Relaxed point defects in SiO2 (P6222)

Each is one defect in a periodic cell, named by the atoms that it adds and removes. Nearby atoms may have rearranged, and its site needn't be the most stable one. Unless it was free, the lattice is the bulk crystal's, which may come from another functional.

One interstitial Cu atom (CuO48Si24, charge +1), relaxed in r2SCAN:
73
Lattice="-5.0597 -8.7637 0 -10.1195 0 0 0 0 -11.0805" pbc="T T T"
O -4.12 -5.397 -10.285
O -9.093 -5.34 -10.296
O -6.67 -1.036 -10.281
O -1.446 -0.961 -10.244
Cu -5.009 -0.093 -10.222
O -8.426 -7.895 -10.108
O -6.043 -3.607 -10.079
O -13.608 -7.953 -10.027
O -10.997 -3.529 -10.027
Si -3.821 -6.58 -9.224
Si -8.809 -6.514 -9.243
Si -6.498 -2.328 -9.225
Si -1.345 -2.217 -9.21
O -7.906 -2.571 -8.504
O -2.801 -2.464 -8.544
O -10.151 -6.929 -8.44
O -5.098 -6.87 -8.289
O -12.671 -6.174 -8.312
O -7.611 -6.146 -8.258
O -5.342 -1.872 -8.185
O -10.392 -1.857 -8.054
Si -11.358 -6.481 -7.427
Si -3.912 -2.095 -7.419
Si -6.325 -6.467 -7.322
Si -8.961 -2.115 -7.344
O -10.91 -5.135 -6.663
O -3.503 -0.722 -6.668
O -8.425 -0.762 -6.648
O -5.974 -5.122 -6.503
O -11.624 -7.684 -6.386
O -4.065 -3.299 -6.357
O -6.657 -7.689 -6.323
O -9.086 -3.288 -6.24
Si -12.549 -8.742 -5.579
Si -2.542 -0.002 -5.569
Si -10.04 -4.384 -5.521
Si -4.968 -4.338 -5.502
O -1.62 -1.125 -4.857
O -3.98 -5.401 -4.788
O -6.535 -1.027 -4.795
O -9.118 -5.456 -4.737
O -13.478 -7.96 -4.51
O -11.031 -3.651 -4.472
O -8.498 -8.013 -4.448
O -5.832 -3.544 -4.389
Si -1.368 -2.278 -3.751
Si -8.927 -6.659 -3.672
Si -3.833 -6.623 -3.736
Si -6.341 -2.184 -3.677
O -5.261 -6.9 -3.023
O -10.32 -6.921 -2.883
O -2.734 -2.559 -2.921
O -7.752 -2.462 -2.93
O -10.327 -1.804 -2.721
O -7.789 -6.254 -2.59
O -12.87 -6.236 -2.592
O -5.235 -1.727 -2.571
Si -6.34 -6.455 -1.907
Si -8.962 -2.116 -1.92
Si -11.476 -6.516 -1.833
Si -3.83 -2.074 -1.842
O -5.871 -5.089 -1.178
O -8.589 -0.79 -1.058
O -3.278 -0.728 -1.09
O -11.054 -5.209 -0.986
O -9.184 -3.338 -0.886
O -11.693 -7.762 -0.786
O -6.445 -7.62 -0.767
O -4.068 -3.211 -0.707
Si -12.735 -8.747 -0.029
Si -7.374 -8.708 -0.048
Si -10.095 -4.343 -0.015
Si -5.017 -4.337 -0.03

One interstitial Cu atom (CuO48Si24, charge +3), relaxed in r2SCAN:
73
Lattice="-5.0597 -8.7637 0 -10.1195 0 0 0 0 -11.0805" pbc="T T T"
Si -10.136 -4.569 -11.074
Si -5.072 -4.164 -11.077
O -13.692 -7.606 -10.441
O -1.528 -1.099 -10.418
O -6.069 -3.18 -10.253
O -9.092 -5.446 -10.191
O -8.563 -8.041 -10.061
O -11.021 -3.635 -10.101
O -4.265 -5.101 -10.046
O -6.64 -0.611 -10.022
Si -3.765 -6.439 -9.308
Si -11.422 -2.289 -9.315
Si -6.379 -2.051 -9.156
Si -8.763 -6.616 -9.143
O -12.466 -6.197 -8.575
O -2.662 -2.503 -8.479
O -7.385 -6.339 -8.39
O -7.708 -2.393 -8.35
O -10.247 -1.805 -8.323
O -4.852 -6.956 -8.23
O -9.993 -6.941 -8.173
O -5.134 -1.699 -8.217
Si -11.401 -6.604 -7.427
Si -6.136 -6.498 -7.358
Si -8.996 -2.191 -7.381
Si -3.763 -2.009 -7.401
O -5.823 -5.077 -6.652
O -3.284 -0.643 -6.681
O -11.891 -7.918 -6.626
O -9.298 -3.562 -6.583
O -11.191 -5.376 -6.394
O -4.022 -3.163 -6.303
O -8.701 -0.998 -6.344
O -6.481 -7.599 -6.24
Si -12.778 -8.752 -5.559
Si -5.006 -4.206 -5.557
Si -7.433 -8.697 -5.537
Si -10.136 -4.481 -5.544
O -9.104 -5.458 -4.771
O -1.459 -1.051 -4.819
O -13.682 -7.744 -4.684
O -4.105 -5.172 -4.615
O -6.051 -3.388 -4.631
O -6.751 -0.831 -4.572
O -10.935 -3.588 -4.457
O -8.368 -7.981 -4.421
Si -8.878 -6.633 -3.686
Si -3.937 -6.511 -3.726
Si -11.304 -2.195 -3.728
Si -6.385 -2.125 -3.681
O -10.289 -6.96 -2.939
O -5.295 -6.825 -2.912
O -2.499 -2.397 -2.79
O -5.093 -1.759 -2.766
O -7.59 -2.523 -2.686
O -10.104 -1.748 -2.737
O -12.871 -6.3 -2.626
O -7.822 -6.167 -2.549
Si -11.487 -6.671 -1.922
Si -3.783 -2.07 -1.907
Si -6.396 -6.377 -1.822
Si -8.914 -2.306 -1.801
O -11.714 -8.144 -1.098
O -9.335 -3.678 -1.072
O -3.516 -0.616 -1.062
O -5.931 -5.043 -1.045
O -11.104 -5.622 -0.768
O -4.024 -3.21 -0.799
O -6.564 -7.584 -0.722
O -8.623 -1.178 -0.652
Cu -10.141 -8.676 -0.003
Si -7.431 -8.716 -0.03
Si -7.776 -0.005 -0.011

One interstitial Cu atom (CuO48Si24, charge -1), loosely relaxed in r2SCAN:
73
Lattice="-5.0597 -8.7637 0 -10.1195 0 0 0 0 -11.0805" pbc="T T T"
Cu -10.37 -8.446 -10.862
Si -5.006 -4.45 -10.944
O -8.495 -7.792 -10.297
O -4.028 -5.551 -10.306
O -11.047 -3.342 -10.234
O -7.218 -1.587 -10.177
O -9.225 -5.246 -10.07
O -1.433 -0.76 -10.076
O -13.539 -8.116 -9.997
O -5.843 -3.791 -9.733
Si -13.769 -6.73 -9.26
Si -8.779 -6.55 -9.239
Si -11.258 -2.11 -9.22
Si -6.37 -2.374 -9.112
O -7.387 -6.301 -8.482
O -12.439 -6.225 -8.456
O -5.01 -1.656 -8.507
O -2.443 -2.392 -8.302
O -9.946 -1.931 -8.298
O -9.904 -6.959 -8.153
O -4.845 -6.889 -8.153
O -7.348 -2.659 -7.835
Si -3.792 -1.996 -7.493
Si -11.318 -6.681 -7.393
Si -6.21 -6.505 -7.392
Si -8.796 -2.308 -7.219
O -11.796 -8.021 -6.625
O -6.057 -5.123 -6.569
O -4.197 -3.242 -6.554
O -3.476 -0.703 -6.573
O -6.61 -7.691 -6.355
O -9.251 -3.641 -6.425
O -11.105 -5.502 -6.306
O -8.643 -1.054 -6.197
Si -5.038 -4.272 -5.646
Si -7.663 -8.6 -5.524
Si -7.578 -0.054 -5.493
Si -10.273 -4.417 -5.449
O -4.02 -5.307 -4.959
O -11.281 -3.331 -4.81
O -8.67 -7.659 -4.673
O -6.52 -0.915 -4.617
O -13.454 -7.803 -4.544
O -5.853 -3.471 -4.507
O -1.801 -0.799 -4.501
O -9.427 -5.158 -4.29
Si -13.792 -6.395 -3.814
Si -1.456 -2.18 -3.716
Si -8.978 -6.526 -3.55
Si -6.346 -2.196 -3.641
O -12.478 -5.803 -3.076
O -7.759 -2.581 -2.978
O -4.99 -6.591 -2.88
O -2.753 -2.642 -2.856
O -7.616 -6.244 -2.721
O -10.316 -1.948 -2.745
O -10.179 -7.015 -2.582
O -5.226 -1.841 -2.519
Si -11.586 -6.504 -1.877
Si -6.245 -6.434 -1.882
Si -8.941 -2.242 -1.907
Si -3.845 -2.188 -1.751
O -12.598 -7.593 -1.314
O -9.2 -3.606 -1.049
O -8.569 -0.992 -1.023
O -3.219 -0.89 -0.993
O -6.436 -7.747 -0.938
O -6.021 -5.145 -0.928
O -11.166 -5.349 -0.809
O -4.117 -3.342 -0.656
Si -7.477 -0.105 -0.058
Si -7.381 -8.695 -0.048
Si -10.156 -4.386 -0.014

One interstitial Cu atom (CuO48Si24, atomic moments summing to 0.5 μB), relaxed in r2SCAN:
73
Lattice="-5.0597 -8.7637 0 -10.1195 0 0 0 0 -11.0805" pbc="T T T"
Si -12.74 -8.684 -11.071
O -8.418 -7.711 -10.206
O -4.064 -5.261 -10.237
O -9.16 -5.214 -10.235
O -6.042 -3.546 -10.151
O -1.496 -0.922 -10.181
Cu -4.715 -0.607 -10.196
O -13.684 -7.834 -10.091
O -11.133 -3.501 -10.088
O -6.822 -0.949 -10.141
Si -8.881 -6.464 -9.268
Si -3.874 -6.506 -9.229
Si -6.452 -2.282 -9.231
Si -1.395 -2.208 -9.197
O -10.239 -6.907 -8.502
O -7.858 -2.653 -8.507
O -5.21 -6.789 -8.376
O -2.784 -2.515 -8.423
O -12.765 -6.185 -8.227
O -7.743 -6.096 -8.192
O -10.359 -1.912 -8.103
O -5.411 -1.982 -8.005
Si -11.399 -6.516 -7.434
Si -6.398 -6.419 -7.351
Si -8.932 -2.19 -7.394
Si -3.929 -2.125 -7.347
O -8.443 -0.834 -6.655
O -10.935 -5.212 -6.605
O -3.523 -0.731 -6.625
O -5.985 -5.107 -6.503
O -11.627 -7.756 -6.423
O -6.665 -7.677 -6.37
O -9.076 -3.368 -6.292
O -4.027 -3.31 -6.248
Si -7.581 -8.755 -5.584
Si -7.504 -0.031 -5.609
Si -10.028 -4.419 -5.522
Si -4.984 -4.355 -5.471
O -1.56 -1.086 -4.883
O -4.028 -5.442 -4.759
O -6.561 -1.059 -4.794
O -9.11 -5.456 -4.688
O -13.493 -7.988 -4.556
O -8.46 -8 -4.454
O -10.99 -3.624 -4.497
O -5.879 -3.579 -4.367
Si -1.336 -2.253 -3.785
Si -13.935 -6.67 -3.731
Si -6.346 -2.198 -3.666
Si -8.878 -6.667 -3.64
O -5.2 -6.971 -2.96
O -2.722 -2.566 -3.016
O -7.736 -2.456 -2.879
O -10.247 -6.962 -2.829
O -10.303 -1.765 -2.752
O -12.792 -6.272 -2.657
O -7.712 -6.258 -2.596
O -5.202 -1.703 -2.627
Si -6.292 -6.508 -1.858
Si -8.96 -2.051 -1.902
Si -3.788 -2.051 -1.911
Si -11.434 -6.524 -1.825
O -3.148 -0.696 -1.271
O -5.82 -5.13 -1.155
O -8.562 -0.714 -1.078
O -11.03 -5.169 -1.044
O -9.229 -3.251 -0.859
O -4.018 -3.236 -0.83
O -11.682 -7.714 -0.744
O -6.422 -7.668 -0.743
Si -4.983 -4.282 -0.057
Si -7.45 -8.706 -0.028
Si -10.147 -4.278 -0.021

One interstitial Cu atom (CuO48Si24, charge +2, atomic moments summing to 1 μB), loosely relaxed in r2SCAN:
73
Lattice="-5.0597 -8.7637 0 -10.1195 0 0 0 0 -11.0805" pbc="T T T"
O -6.665 -0.985 -10.26
O -1.445 -0.937 -10.272
O -4.159 -5.401 -10.25
O -9.037 -5.288 -10.223
Cu -5.058 -0.004 -10.197
O -13.677 -7.968 -10.101
O -8.46 -7.88 -10.066
O -6.059 -3.597 -10.06
O -10.952 -3.502 -10.055
Si -3.9 -6.627 -9.239
Si -8.833 -6.477 -9.188
Si -6.439 -2.307 -9.212
Si -11.377 -2.188 -9.233
O -10.255 -7.007 -8.566
O -2.661 -2.466 -8.492
O -5.211 -6.942 -8.365
O -5.145 -1.683 -8.424
O -12.764 -6.269 -8.295
O -7.728 -2.534 -8.328
O -10.247 -1.78 -8.164
O -7.713 -6.178 -8.117
Si -11.418 -6.518 -7.455
Si -3.834 -2.068 -7.463
Si -6.343 -6.515 -7.293
Si -8.924 -2.085 -7.297
O -10.948 -5.157 -6.742
O -3.486 -0.716 -6.668
O -8.469 -0.734 -6.557
O -5.929 -5.185 -6.496
O -4.15 -3.301 -6.491
O -11.596 -7.718 -6.404
O -6.611 -7.738 -6.293
O -9.169 -3.288 -6.255
Si -10.132 -4.387 -5.553
Si -12.54 -8.717 -5.539
Si -4.941 -4.344 -5.529
Si -2.536 -0.011 -5.546
O -9.22 -5.463 -4.773
O -1.632 -1.123 -4.815
O -6.517 -1.004 -4.782
O -3.916 -5.327 -4.744
O -8.526 -8.013 -4.466
O -13.43 -7.895 -4.475
O -11.136 -3.665 -4.494
O -5.808 -3.531 -4.441
Si -13.909 -6.567 -3.699
Si -8.955 -6.649 -3.717
Si -1.361 -2.277 -3.725
Si -6.32 -2.194 -3.707
O -5.227 -6.849 -3.007
O -7.709 -2.536 -2.962
O -10.295 -6.965 -2.855
O -2.667 -2.434 -2.772
O -10.254 -1.839 -2.766
O -7.779 -6.177 -2.71
O -5.232 -1.722 -2.589
O -12.834 -6.243 -2.515
Si -6.388 -6.464 -1.961
Si -8.901 -2.148 -1.962
Si -11.42 -6.514 -1.802
Si -3.889 -2.102 -1.796
O -5.988 -5.166 -1.094
O -8.502 -0.786 -1.15
O -10.961 -5.221 -0.964
O -6.599 -7.732 -0.939
O -9.101 -3.335 -0.882
O -4.128 -3.326 -0.777
O -3.572 -0.78 -0.817
O -11.582 -7.765 -0.689
Si -12.753 -8.732 -0.068
Si -7.432 -8.732 -0.043
Si -5.075 -4.39 -0.02
Si -10.024 -4.32 -0.009

One interstitial K atom (KO48Si24, charge +1), relaxed in r2SCAN:
73
Lattice="-5.0597 -8.7637 0 -10.1195 0 0 0 0 -11.0805" pbc="T T T"
Si -8.16 -8.752 -11.078
Si -5.055 -4.483 -11.079
Si -7.016 -0.016 -11.073
O -3.974 -5.468 -10.369
O -11.202 -3.326 -10.346
O -13.027 -7.863 -10.101
O -9.029 -7.806 -10.115
O -6.145 -0.987 -10.138
O -2.147 -0.926 -10.13
O -9.345 -5.193 -9.993
O -5.816 -3.596 -9.962
Si -13.703 -6.608 -9.291
Si -1.481 -2.168 -9.293
Si -8.983 -6.513 -9.131
Si -6.199 -2.262 -9.129
O -4.971 -7.144 -8.614
O -10.22 -1.624 -8.605
O -7.503 -6.392 -8.485
O -7.688 -2.376 -8.502
O -12.662 -6.069 -8.201
O -2.539 -2.692 -8.212
O -10.089 -6.715 -7.972
O -5.11 -2.039 -7.958
Si -6.207 -6.785 -7.593
Si -8.975 -1.982 -7.595
Si -11.45 -6.378 -7.163
Si -3.74 -2.381 -7.163
O -6.541 -8.072 -6.668
O -5.769 -5.54 -6.668
O -9.403 -3.227 -6.666
O -8.632 -0.695 -6.673
O -11.248 -5.064 -6.25
O -11.842 -7.635 -6.233
O -3.937 -3.694 -6.249
O -3.337 -1.127 -6.236
Si -12.766 -8.759 -5.535
Si -5.059 -4.622 -5.545
Si -10.122 -4.143 -5.545
Si -2.413 -0.006 -5.534
O -9.022 -5.102 -4.853
O -6.167 -3.667 -4.858
O -8.42 -7.667 -4.835
O -6.759 -1.097 -4.833
O -13.706 -8.073 -4.399
O -4.362 -5.54 -4.413
O -10.816 -3.221 -4.414
O -1.478 -0.692 -4.395
Si -8.814 -6.4 -3.92
Si -6.373 -2.37 -3.923
Si -3.925 -6.781 -3.481
Si -11.257 -1.984 -3.48
O -10.17 -6.728 -3.098
O -5.016 -2.055 -3.097
O -7.597 -6.072 -2.896
O -7.592 -2.695 -2.9
O -12.752 -6.389 -2.583
O -2.43 -2.382 -2.585
O -5.164 -7.131 -2.46
O -10.02 -1.63 -2.458
Si -11.272 -6.515 -1.937
Si -3.909 -2.247 -1.938
Si -6.55 -6.571 -1.795
Si -8.631 -2.185 -1.796
O -10.907 -5.19 -1.083
O -4.263 -3.557 -1.059
O -7.961 -0.949 -0.956
O -3.951 -0.943 -0.967
O -11.229 -7.8 -0.941
O -7.214 -7.799 -0.939
O -6.167 -5.385 -0.767
O -9.013 -3.359 -0.753
K -15.176 -8.762 -0.029
Si -10.117 -4.285 -0.003

One interstitial He atom (HeO36Si18), relaxed in r2SCAN with the lattice free:
55
Lattice="-7.5961 -4.356 -0.1132 7.5961 -4.356 0.1132 0.1653 0 10.9841" pbc="T T T"
He 0 -7.683 0
Si -5.006 -4.483 -0.016
Si 0 -4.506 0
O -3.885 -5.434 0.64
O -1.434 -1.042 0.571
O 1.045 -5.431 0.806
O -0.848 -3.586 1.014
O -5.621 -3.536 1.136
O 4.314 -3.607 1.172
Si -1.164 -2.164 1.706
Si -3.635 -6.561 1.764
Si 1.432 -6.527 1.922
O -2.473 -2.339 2.621
O 0.092 -1.719 2.612
O -2.402 -6.092 2.685
O 0.127 -6.863 2.806
O 2.636 -2.422 2.761
O 2.594 -5.931 2.867
Si 1.311 -2.078 3.604
Si -1.178 -6.464 3.663
Si 3.879 -6.421 3.713
O -6.034 -5.159 4.436
O -4.046 -3.439 4.371
O 0.972 -3.361 4.512
O -1.556 -7.73 4.573
O -0.9 -5.187 4.603
O 4.225 -5.276 4.783
Si -5.002 -4.308 5.329
Si 0.083 -4.274 5.492
Si 5.167 -4.308 5.655
O -4.06 -5.276 6.201
O 1.721 -7.73 6.411
O 1.066 -5.187 6.381
O 6.199 -5.159 6.548
O -0.806 -3.361 6.472
O 4.211 -3.439 6.613
Si 1.344 -6.464 7.321
Si -3.714 -6.421 7.271
Si -1.146 -2.078 7.38
O -2.429 -5.931 8.117
O 0.039 -6.863 8.178
O -2.471 -2.422 8.223
O 2.567 -6.092 8.299
O 2.638 -2.339 8.363
O 0.073 -1.719 8.372
Si -1.267 -6.527 9.062
Si 3.801 -6.561 9.22
Si 1.329 -2.164 9.279
O -4.149 -3.607 9.812
O 5.787 -3.536 9.848
O 1.014 -3.586 9.97
O -0.88 -5.431 10.178
O 4.05 -5.434 10.344
O 1.599 -1.042 10.413
Si 5.171 -4.483 11

One interstitial O atom (O37Si18), relaxed in r2SCAN with the lattice free:
55
Lattice="-7.5585 -4.5416 0.0512 7.3915 -4.2529 -0.0463 -0.0709 -0.006 10.8304" pbc="T T T"
O 1.276 -7.669 0.691
O -1.168 -3.329 0.691
O 3.739 -3.287 0.667
O 5.692 -5.022 0.968
O -4.257 -5.263 1.123
O 0.752 -5.107 1.1
Si -1.199 -2.111 1.742
Si -3.835 -6.647 1.831
Si 1.208 -6.49 1.792
O 2.667 -6.25 2.428
O 0.26 -1.868 2.382
O -2.358 -6.479 2.45
O -2.204 -2.51 2.937
O 0.178 -6.906 2.957
O 2.702 -2.495 2.971
Si -1.273 -6.684 3.622
Si 3.792 -6.336 3.557
Si 1.217 -2.379 3.582
O -4.565 -4.305 4.224
O 0.738 -3.8 4.178
O 3.897 -4.966 4.371
O -1.591 -7.977 4.523
O -1.28 -5.394 4.59
O -3.92 -3.129 4.833
O 1.143 -1.333 4.822
Si -0.251 -4.394 5.318
Si 4.828 -4.124 5.372
Si -5.52 -4.703 5.517
O 1.01 -7.719 6.019
O -1.09 -3.223 6.027
O 3.861 -3.041 6.061
O 0.614 -5.167 6.444
O 5.522 -5.029 6.508
O -4.604 -5.203 6.743
Si 1.03 -6.557 7.148
Si -1.311 -2.145 7.199
Si -3.934 -6.547 7.32
O 2.478 -6.35 7.824
O 0.097 -1.839 7.93
O -2.526 -6.17 7.998
O -0.032 -6.987 8.287
O -2.376 -2.712 8.277
O 2.607 -2.652 8.346
Si -3.8 -2.434 8.993
Si 1.187 -2.295 9.035
Si -1.42 -6.694 9.05
O 5.599 -3.508 9.687
O -4.254 -3.753 9.81
O 0.676 -3.64 9.763
O 3.757 -5.421 9.949
O -1.185 -5.532 10.139
O 1.388 -1.059 10.058
Si 4.65 -4.315 10.718
Si -0.261 -4.41 10.826
Si -5.232 -4.513 10.852

One O vacancy (O47Si24), loosely relaxed in r2SCAN:
71
Lattice="-5.0597 -8.7637 0 -10.1195 0 0 0 0 -11.0805" pbc="T T T"
Si -12.76 -8.616 -10.984
Si -5.107 -4.382 -11.047
O -6.018 -3.229 -10.368
O -8.612 -7.924 -10.174
O -9.099 -5.326 -10.221
O -13.861 -7.78 -10.119
O -11.073 -3.568 -10.122
O -1.615 -0.98 -10.147
O -6.809 -0.744 -9.971
O -4.354 -5.219 -9.884
Si -8.824 -6.602 -9.265
Si -11.396 -2.266 -9.223
Si -6.349 -2.114 -9.244
Si -4.053 -6.586 -9.041
O -7.444 -6.356 -8.441
O -10.124 -6.806 -8.312
O -7.565 -2.642 -8.319
O -2.543 -2.64 -8.294
O -10.114 -1.885 -8.312
O -5.055 -1.836 -8.313
O -12.802 -6.353 -8.177
Si -6.072 -6.589 -7.579
Si -11.421 -6.602 -7.355
Si -8.837 -2.273 -7.396
Si -3.766 -2.116 -7.375
O -5.776 -5.221 -6.735
O -3.316 -0.747 -6.642
O -11.633 -7.928 -6.45
O -6.378 -7.788 -6.503
O -9.164 -3.581 -6.508
O -8.505 -0.993 -6.462
O -11.149 -5.328 -6.396
O -4.098 -3.238 -6.259
Si -7.481 -8.615 -5.633
Si -5.012 -4.386 -5.576
Si -10.191 -4.358 -5.528
Si -7.532 -0.089 -5.534
O -8.479 -7.623 -4.832
O -11.101 -3.276 -4.761
O -4.089 -5.389 -4.703
O -6.572 -1.051 -4.663
O -13.525 -7.942 -4.574
O -6.088 -3.661 -4.601
O -1.652 -0.763 -4.544
O -9.357 -5.195 -4.431
Si -13.894 -6.624 -3.707
Si -8.893 -6.552 -3.692
Si -6.33 -2.33 -3.706
Si -1.271 -2.092 -3.71
O -10.122 -7.101 -2.77
O -5.063 -6.924 -2.773
O -12.626 -6.235 -2.785
O -7.62 -6.232 -2.752
O -7.616 -2.559 -2.769
O -2.484 -2.565 -2.761
O -5.05 -2.038 -2.773
O -10.111 -1.78 -2.776
Si -11.351 -6.555 -1.847
Si -6.347 -6.619 -1.835
Si -3.775 -2.331 -1.832
Si -8.841 -2.095 -1.831
O -10.894 -5.197 -1.104
O -6.711 -7.935 -0.961
O -8.475 -0.768 -0.987
O -4.023 -3.661 -0.936
O -3.537 -1.051 -0.876
O -6.03 -5.378 -0.847
O -9.134 -3.288 -0.791
O -11.758 -7.632 -0.71
Si -10.051 -4.357 -0.015
Si -2.585 -0.083 -0.003

One O vacancy (O47Si24, charge +1, atomic moments summing to 0.5 μB), relaxed in r2SCAN:
71
Lattice="-5.0597 -8.7637 0 -10.1195 0 0 0 0 -11.0805" pbc="T T T"
Si -5.15 -4.365 -11.065
Si -12.697 -8.638 -11.04
O -6.049 -3.228 -10.373
O -9.127 -5.347 -10.257
O -8.591 -7.944 -10.165
O -13.804 -7.747 -10.19
O -1.594 -0.987 -10.151
O -11.095 -3.589 -10.125
O -6.798 -0.742 -9.975
O -4.387 -5.172 -9.844
Si -8.869 -6.615 -9.308
Si -3.828 -6.511 -9.195
Si -11.393 -2.278 -9.228
Si -6.351 -2.114 -9.239
O -7.496 -6.308 -8.444
O -10.124 -6.827 -8.309
O -7.561 -2.642 -8.313
O -2.543 -2.636 -8.298
O -10.111 -1.909 -8.314
O -5.054 -1.844 -8.314
O -12.75 -6.303 -8.175
Si -6.298 -6.516 -7.425
Si -8.837 -2.286 -7.392
Si -3.763 -2.117 -7.38
Si -11.378 -6.614 -7.311
O -5.746 -5.176 -6.774
O -3.33 -0.747 -6.631
O -11.656 -7.945 -6.457
O -9.142 -3.603 -6.506
O -8.525 -1 -6.459
O -6.435 -7.757 -6.434
O -11.12 -5.347 -6.36
O -4.067 -3.241 -6.256
Si -7.547 -8.636 -5.576
Si -4.971 -4.371 -5.559
Si -10.18 -4.34 -5.508
Si -7.544 -0.113 -5.527
O -8.527 -7.591 -4.841
O -11.105 -3.24 -4.791
O -4.085 -5.43 -4.736
O -6.569 -1.075 -4.675
O -13.528 -7.97 -4.56
O -6.071 -3.681 -4.602
O -1.702 -0.749 -4.486
O -9.358 -5.154 -4.386
Si -13.893 -6.645 -3.706
Si -8.901 -6.528 -3.676
Si -6.326 -2.345 -3.708
Si -1.278 -2.099 -3.694
O -10.12 -7.104 -2.769
O -5.062 -6.922 -2.771
O -12.629 -6.239 -2.79
O -7.614 -6.234 -2.75
O -7.613 -2.591 -2.779
O -5.045 -2.051 -2.778
O -10.107 -1.785 -2.781
O -2.478 -2.601 -2.745
Si -11.343 -6.535 -1.864
Si -6.349 -6.639 -1.834
Si -3.776 -2.348 -1.831
Si -8.832 -2.102 -1.848
O -10.896 -5.162 -1.146
O -6.711 -7.961 -0.975
O -8.431 -0.758 -1.037
O -4.041 -3.681 -0.937
O -3.54 -1.076 -0.865
O -6.038 -5.418 -0.811
O -9.132 -3.259 -0.769
O -11.712 -7.607 -0.706
Si -10.064 -4.343 -0.037
Si -2.575 -0.108 -0.01

One O vacancy (O47Si24, charge +2), loosely relaxed in r2SCAN:
71
Lattice="-5.0597 -8.7637 0 -10.1195 0 0 0 0 -11.0805" pbc="T T T"
Si -7.507 -8.762 -11.012
O -13.378 -7.272 -10.586
O -6.155 -3.055 -10.454
O -9.084 -5.394 -10.211
O -1.504 -0.995 -10.156
O -11.035 -3.61 -10.086
O -8.496 -7.968 -9.988
O -6.743 -0.537 -10.04
O -4.452 -4.963 -9.944
Si -13.588 -6.108 -9.574
Si -6.377 -1.934 -9.301
Si -9.059 -6.67 -9.218
Si -11.382 -2.282 -9.208
O -10.568 -6.935 -8.66
O -5.038 -1.717 -8.437
O -2.584 -2.644 -8.346
O -7.577 -2.401 -8.332
O -10.169 -1.92 -8.2
O -12.957 -6.129 -8.141
O -8.185 -6.34 -7.878
Si -3.856 -2.199 -7.453
Si -11.564 -6.697 -7.417
Si -8.847 -2.278 -7.352
O -11.895 -8.034 -6.614
O -9.07 -3.733 -6.632
Si -7.44 -6.29 -6.474
O -4.329 -3.45 -6.55
O -3.469 -0.954 -6.485
O -11.03 -5.543 -6.415
O -6.3 -5.191 -6.428
O -8.599 -1.176 -6.199
O -6.87 -7.722 -6.019
Si -9.933 -4.654 -5.654
Si -5.215 -4.341 -5.549
Si -7.64 -0.101 -5.459
Si -2.516 -0.292 -5.374
O -8.691 -5.869 -5.212
O -1.452 -1.37 -4.823
O -4.243 -5.335 -4.734
O -13.581 -7.846 -4.581
O -6.111 -3.449 -4.549
O -6.569 -0.847 -4.509
O -10.576 -3.843 -4.427
O -8.457 -8.365 -4.176
Si -8.764 -6.856 -3.725
Si -3.876 -6.545 -3.725
Si -11.079 -2.442 -3.699
Si -6.163 -2.132 -3.61
O -10.264 -6.647 -3.231
O -4.707 -1.903 -2.958
O -9.808 -1.858 -2.901
O -5.157 -6.908 -2.806
O -12.776 -6.085 -2.756
O -7.693 -6.259 -2.701
O -2.19 -2.7 -2.68
O -7.251 -2.397 -2.442
Si -11.378 -6.455 -2.049
Si -3.528 -2.203 -1.899
Si -6.346 -6.506 -1.798
Si -8.687 -2.106 -1.762
O -11.522 -7.855 -1.218
O -10.93 -5.288 -1.027
O -6.002 -5.133 -1.017
O -3.269 -0.863 -1.026
O -3.985 -3.406 -0.901
O -8.555 -0.746 -0.878
O -9.111 -3.352 -0.824
O -6.597 -7.672 -0.714
Si -12.537 -8.553 -0.172
Si -5.188 -4.104 -0.1
Si -10.026 -4.398 -0.011

One interstitial H atom (HO24Si12, net moment 1 μB), relaxed in r2SCAN with the lattice free:
37
Lattice="4.968 0.0207 5.4395 -4.9679 -8.5435 -0.0328 9.936 17.0456 -10.8135" pbc="T T T"
Si 3.675 6.26 -9.058
O 7.169 11.005 -7.963
O 4.686 6.784 -7.912
Si 8.583 10.803 -7.217
Si 11.067 15.074 -7.147
O 9.038 12.205 -6.56
O 6.566 7.91 -6.482
O 8.456 9.713 -6.025
O 10.921 13.949 -6
Si 7.55 8.549 -5.368
Si 9.977 12.796 -5.385
O 8.521 7.406 -4.773
O 10.92 11.643 -4.771
O 1.687 0.623 -4.205
O 4.071 4.845 -4.243
Si 1.199 2.024 -3.57
Si 11.066 10.518 -3.622
O 7.202 5.999 -2.956
O 9.653 10.265 -2.89
O -0.244 -1.835 -2.539
O 2.233 2.528 -2.44
Si 3.675 2.247 -1.777
Si 6.167 6.503 -1.826
O 1.687 -0.639 -1.224
O 4.213 3.618 -1.123
O 3.553 1.122 -0.622
O 6.082 5.402 -0.645
Si 2.582 -0.022 -0.028
Si 5.144 4.274 0.022
O 3.488 -1.186 0.629
O 6.082 3.145 0.689
O -3.37 -7.927 1.054
O -0.755 -3.614 1.133
Si 3.616 -2.276 1.821
O 4.723 1.839 2.549
O 2.202 -2.478 2.567
H 3.271 0.012 2.725
